Relaxed crystal structures

TiMoAs2 (Pmc21), relaxed in r2SCAN:
{"group": "Pmc2_1", "cell": {"a": 3.424, "b": 6.401, "c": 6.098}, "sites": [["Ti", "2a", 0, 0.0646, 0], ["Mo", "2b", 0.5, 0.439, 0.0121], ["As", "2a", 0, 0.3267, 0.3034], ["As", "2b", 0.5, 0.18, 0.7012]]}

Ti2TaMo2 (R-3m), relaxed in r2SCAN:
{"group": "R-3m", "cell": {"a": 4.505, "c": 14.006}, "sites": [["Ti", "6c", 0, 0, 0.2107], ["Ta", "3a", 0, 0, 0], ["Mo", "6c", 0, 0, 0.407]]}

Ti5MoN6 (C2/m), relaxed in r2SCAN:
{"group": "C2/m", "cell": {"a": 5.202, "b": 9.015, "c": 5.184, "beta": 109.38}, "sites": [["Ti", "2a", 0, 0, 0], ["Ti", "4g", 0, 0.3382, 0], ["Ti", "4h", 0, 0.166, 0.5], ["Mo", "2d", 0, 0.5, 0.5], ["N", "4i", 0.2423, 0, 0.7541], ["N", "8j", 0.2438, 0.1721, 0.2453]]}

Ti2VMo2 (R-3m), relaxed in r2SCAN:
{"group": "R-3m", "cell": {"a": 4.422, "c": 13.645}, "sites": [["Ti", "6c", 0, 0, 0.2076], ["V", "3a", 0, 0, 0], ["Mo", "6c", 0, 0, 0.4047]]}

Ti2VMo2 (I4/mmm), relaxed in r2SCAN:
{"group": "I4/mmm", "cell": {"a": 3.127, "c": 15.935}, "sites": [["V", "2a", 0, 0, 0], ["Mo", "4e", 0, 0, 0.4053], ["Ti", "4e", 0, 0, 0.1903]]}

Ti2MoIn (P4/mmm), relaxed in r2SCAN:
{"group": "P4/mmm", "cell": {"a": 3.294, "c": 6.409}, "sites": [["Ti", "2g", 0, 0, 0.2189], ["Mo", "1c", 0.5, 0.5, 0], ["In", "1d", 0.5, 0.5, 0.5]]}

Ti2MoIn (Fm-3m), relaxed in r2SCAN:
{"group": "Fm-3m", "cell": {"a": 6.494}, "sites": [["Ti", "8c", 0.25, 0.25, 0.25], ["Mo", "4a", 0, 0, 0], ["In", "4b", 0.5, 0.5, 0.5]]}

TiVMo2 (Fm-3m), relaxed in r2SCAN:
{"group": "Fm-3m", "cell": {"a": 6.204}, "sites": [["Mo", "8c", 0.25, 0.25, 0.25], ["Ti", "4a", 0, 0, 0], ["V", "4b", 0.5, 0.5, 0.5]]}
